Relaxed structures: P213 RhSi(100) on P21/c ZrO2(11-1)

4 cells of RhSi(100) on 2 of ZrO2(11-1), with [011] along [101]; the film is strained by +2.7% and −1.0% in the plane and −0.5% along its normal. The learned potential PET-MAD placed the film on the substrate, for up to three pairs of terminations. DFT then relaxed up to 6 Å on each side of the interface, with the rest of the substrate held and the rest of the film rigid, and the same atoms of each slab alone.

The interface (96 O, 40 Rh, 40 Si and 48 Zr atoms), relaxed in r2SCAN+rVV10:
224
Lattice="6.7735 0 0 -0.2732 13.1328 0 0 0 43.2" pbc="T T F"
O 4.405 2.139 6.72
O 0.881 8.705 6.72
O 1.409 1.271 7.168
O 4.66 7.837 7.168
O 6.147 4.508 7.256
O 2.624 11.074 7.256
O 6.006 0.114 7.648
Zr 6.158 2.23 7.612
O 2.483 6.681 7.648
Zr 2.635 8.797 7.612
O 3.123 4.295 7.869
Zr 4.511 5.889 7.887
O 6.373 10.862 7.869
Zr 0.987 12.456 7.887
Zr 3.013 2.236 8.151
Zr 1.161 5.181 8.166
Zr 6.263 8.803 8.151
Zr 4.411 11.747 8.166
O 3.235 0.074 8.682
O 6.485 6.64 8.682
O 1.008 3.197 8.866
O 4.258 9.763 8.866
O 4.978 2.363 9.217
O 1.455 8.929 9.217
O 4.263 6.176 9.856
O 0.74 12.743 9.856
O 1.466 5.456 10.248
O 4.716 12.023 10.248
O 2.77 2.034 10.442
O 6.02 8.6 10.442
Zr 6.24 6.392 10.787
Zr 2.717 12.959 10.787
O 6.053 4.342 10.936
O 2.53 10.908 10.936
Zr 1.247 3.399 11.023
Zr 4.497 9.965 11.023
Zr 4.729 2.778 11.21
Zr 1.206 9.344 11.21
O 6.696 1.851 11.339
O 3.173 8.418 11.339
Zr 2.964 6.395 11.481
Zr 6.215 12.961 11.481
O 3.222 4.189 11.803
O 6.472 10.755 11.803
O 4.497 0.752 11.986
O 0.974 7.318 11.986
O 4.926 6.53 12.364
O 1.403 13.096 12.364
O 1.028 3.821 13.048
O 4.278 10.387 13.048
O 4.98 3.032 13.426
O 1.457 9.599 13.426
O 2.736 6.17 13.616
O 5.986 12.737 13.616
Zr 2.99 3.955 13.947
Zr 6.24 10.522 13.947
O 2.789 1.919 14.102
O 6.039 8.486 14.102
Zr 4.752 1.017 14.21
Zr 1.229 7.583 14.21
Zr 1.475 0.35 14.368
Zr 4.726 6.917 14.368
O -0.085 6.014 14.476
O 3.165 12.581 14.476
Zr 6.487 3.979 14.632
Zr 2.964 10.545 14.632
O -0.032 1.763 14.963
O 3.218 8.33 14.963
O 4.497 4.901 15.153
O 0.974 11.468 15.153
O 1.676 4.113 15.53
O 4.926 10.679 15.53
O 4.551 1.404 16.215
O 1.028 7.971 16.215
O 1.73 0.616 16.592
O 4.98 7.182 16.592
O 6.259 3.754 16.782
O 2.736 10.32 16.782
Zr 6.514 1.538 17.114
Zr 2.99 8.105 17.114
O 2.789 6.069 17.269
O 6.039 12.636 17.269
Zr 4.752 5.167 17.377
Zr 1.229 11.733 17.377
Zr 1.475 4.5 17.535
Zr 4.726 11.067 17.535
O 3.438 3.598 17.643
O -0.085 10.164 17.643
Zr 3.237 1.562 17.798
Zr 6.487 8.128 17.798
O -0.032 5.913 18.13
O 3.218 12.479 18.13
O 1.247 2.485 18.32
O 4.497 9.051 18.32
O 5.2 1.696 18.697
O 1.676 8.263 18.697
O 4.551 5.554 19.381
O 1.028 12.12 19.381
O 1.726 4.801 19.764
O 4.964 11.334 19.756
O 3.004 1.333 19.947
O 6.262 7.887 19.956
Zr 6.516 5.686 20.286
Zr 2.979 12.259 20.279
O 6.309 3.661 20.397
O 2.776 10.211 20.409
Zr 1.492 2.759 20.541
Zr 4.733 9.316 20.537
Zr 5.001 2.085 20.691
Zr 1.474 8.652 20.698
O 0.194 1.189 20.8
O 3.431 7.737 20.8
Zr 3.251 5.707 20.976
Zr 6.467 12.285 20.952
O 3.501 3.514 21.236
O -0.059 10.043 21.274
O 4.773 0.082 21.488
O 1.254 6.62 21.556
O 1.648 12.364 21.84
O 5.237 5.865 21.928
O 1.303 3.228 22.518
O 4.509 9.724 22.535
O 5.251 2.4 22.875
O 1.691 8.912 22.885
O 3.046 5.457 23.125
O 6.204 12.017 23.06
O 3.07 1.221 23.427
Zr 3.318 3.242 23.367
Zr 6.489 9.837 23.398
Zr 5.027 0.343 23.695
Zr 1.577 6.888 23.678
O 6.374 7.8 23.77
Zr 1.42 12.809 23.815
Zr 5.014 6.262 23.921
O 3.425 11.948 23.963
O 0.264 5.347 24.125
Zr 3.173 9.903 24.121
O 0.246 1.101 24.174
Zr 0.039 3.18 24.169
O 3.543 7.727 24.24
O 1.207 10.788 24.513
O 4.809 4.2 24.677
O 2.038 3.354 24.939
O 5.1 10.147 24.978
Rh 4.184 1.539 26.52
Si 5.009 3.861 26.458
Rh 0.436 5.118 26.455
Si 2.263 3.227 26.62
Rh 3.831 8.014 26.6
Si 5.248 10.474 26.619
Rh 0.692 11.487 26.561
Si 1.967 0.646 26.73
Si 1.669 7.174 26.765
Si 5.639 13.072 27.145
Rh 0.097 2.361 27.321
Si 5.526 6.487 27.361
Si 2.277 9.755 27.353
Rh 3.411 12.017 27.44
Rh 3.324 5.306 27.454
Rh -0.029 8.786 27.491
Si 0.039 4.242 28.779
Rh 4.376 9.751 28.809
Rh 0.909 13.043 28.801
Si 3.547 0.933 28.855
Rh 4.524 3.146 28.856
Rh 1.008 6.456 28.892
Si 3.342 7.459 28.863
Si -0.033 10.791 28.866
Si 6.275 1.562 29.649
Si 2.786 4.724 29.699
Rh 5.077 5.798 29.716
Si 6.11 8.096 29.705
Si 2.706 11.38 29.676
Rh 5.02 12.389 29.727
Rh 1.801 2.461 29.773
Rh 1.685 9.1 29.754
Rh 0.675 4.782 31.136
Rh 4.026 8.077 31.133
Rh 0.571 11.37 31.147
Si 1.847 0.481 31.176
Rh 4.156 1.504 31.156
Si 5.162 3.754 31.154
Si 1.708 7.044 31.178
Si 5.027 10.34 31.156
Rh 0.08 2.152 32.031
Si 2.401 3.168 32.004
Rh 3.399 5.435 32.031
Si 5.72 6.452 32.004
Rh -0.056 8.718 32.031
Si 2.265 9.735 32.004
Rh 3.262 12.002 32.031
Si 5.583 13.018 32.004
Rh 4.515 3.176 33.439
Rh 1.06 6.459 33.439
Rh 4.379 9.742 33.439
Rh 0.924 13.025 33.439
Si 3.488 0.915 33.488
Si 0.033 4.198 33.488
Si 3.352 7.482 33.488
Si -0.103 10.765 33.488
Si 6.25 1.512 34.329
Rh 1.798 2.548 34.273
Si 2.795 4.796 34.329
Rh 5.116 5.831 34.273
Si 6.113 8.079 34.329
Rh 1.661 9.114 34.273
Si 2.658 11.362 34.329
Rh 4.98 12.397 34.273
Rh 4.104 1.533 35.741
Rh 0.649 4.816 35.741
Rh 3.968 8.1 35.741
Rh 0.513 11.383 35.741
Si 1.84 0.465 35.895
Si 5.159 3.748 35.895
Si 1.704 7.032 35.895
Si 5.022 10.315 35.895
Rh 0.14 2.096 36.51
Si 2.415 3.205 36.528
Rh 3.458 5.38 36.51
Si 5.734 6.488 36.528
Rh 0.003 8.663 36.51
Si 2.279 9.771 36.528
Rh 3.322 11.946 36.51
Si 5.597 13.055 36.528

The strained slab of P213 RhSi(100) alone (40 Rh and 40 Si atoms), relaxed in r2SCAN+rVV10:
80
Lattice="6.7735 0 0 -0.2732 13.1328 0 0 0 23.04" pbc="T T F"
Si 1.938 0.561 6.599
Rh 4.092 1.615 6.556
Si 5.256 3.844 6.599
Rh 0.637 4.898 6.556
Si 1.801 7.127 6.599
Rh 3.955 8.181 6.557
Si 5.119 10.411 6.599
Rh 0.5 11.465 6.556
Si 2.331 3.21 7.218
Si 5.65 6.493 7.218
Si 2.195 9.776 7.218
Si 5.513 13.059 7.218
Rh 0.118 2.142 7.342
Rh 3.436 5.426 7.342
Rh -0.019 8.709 7.342
Rh 3.3 11.992 7.342
Si 3.506 0.94 8.776
Rh 4.528 3.212 8.801
Si 0.051 4.223 8.776
Rh 1.073 6.496 8.801
Si 3.369 7.506 8.776
Rh 4.391 9.779 8.801
Si -0.086 10.79 8.776
Rh 0.936 13.062 8.801
Si 6.272 1.546 9.617
Rh 1.802 2.563 9.641
Si 2.817 4.829 9.617
Rh 5.12 5.846 9.641
Si 6.136 8.112 9.617
Rh 1.665 9.129 9.641
Si 2.681 11.395 9.617
Rh 4.984 12.412 9.641
Si 1.859 0.512 11.103
Rh 4.154 1.53 11.071
Si 5.178 3.796 11.103
Rh 0.699 4.813 11.071
Si 1.723 7.079 11.103
Rh 4.018 8.096 11.071
Si 5.041 10.362 11.103
Rh 0.563 11.379 11.071
Si 2.417 3.19 11.93
Si 5.735 6.473 11.93
Si 2.28 9.757 11.93
Si 5.599 13.04 11.93
Rh 0.096 2.174 11.956
Rh 3.414 5.457 11.956
Rh -0.041 8.74 11.956
Rh 3.278 12.023 11.956
Si 3.504 0.937 13.414
Rh 4.531 3.197 13.365
Si 0.049 4.22 13.414
Rh 1.076 6.481 13.365
Si 3.367 7.503 13.414
Rh 4.394 9.764 13.365
Si -0.088 10.787 13.414
Rh 0.939 13.047 13.365
Rh 1.813 2.57 14.199
Rh 5.131 5.853 14.199
Rh 1.676 9.136 14.199
Rh 4.995 12.419 14.199
Si 6.265 1.534 14.255
Si 2.81 4.817 14.255
Si 6.129 8.101 14.255
Si 2.674 11.384 14.255
Rh 4.12 1.555 15.666
Rh 0.665 4.838 15.666
Rh 3.983 8.121 15.666
Rh 0.528 11.405 15.666
Si 1.856 0.487 15.82
Si 5.174 3.77 15.82
Si 1.719 7.053 15.82
Si 5.038 10.337 15.82
Rh 0.155 2.118 16.436
Rh 3.474 5.402 16.436
Rh 0.019 8.685 16.436
Rh 3.337 11.968 16.436
Si 2.431 3.227 16.453
Si 5.749 6.51 16.453
Si 2.294 9.793 16.453
Si 5.613 13.076 16.453
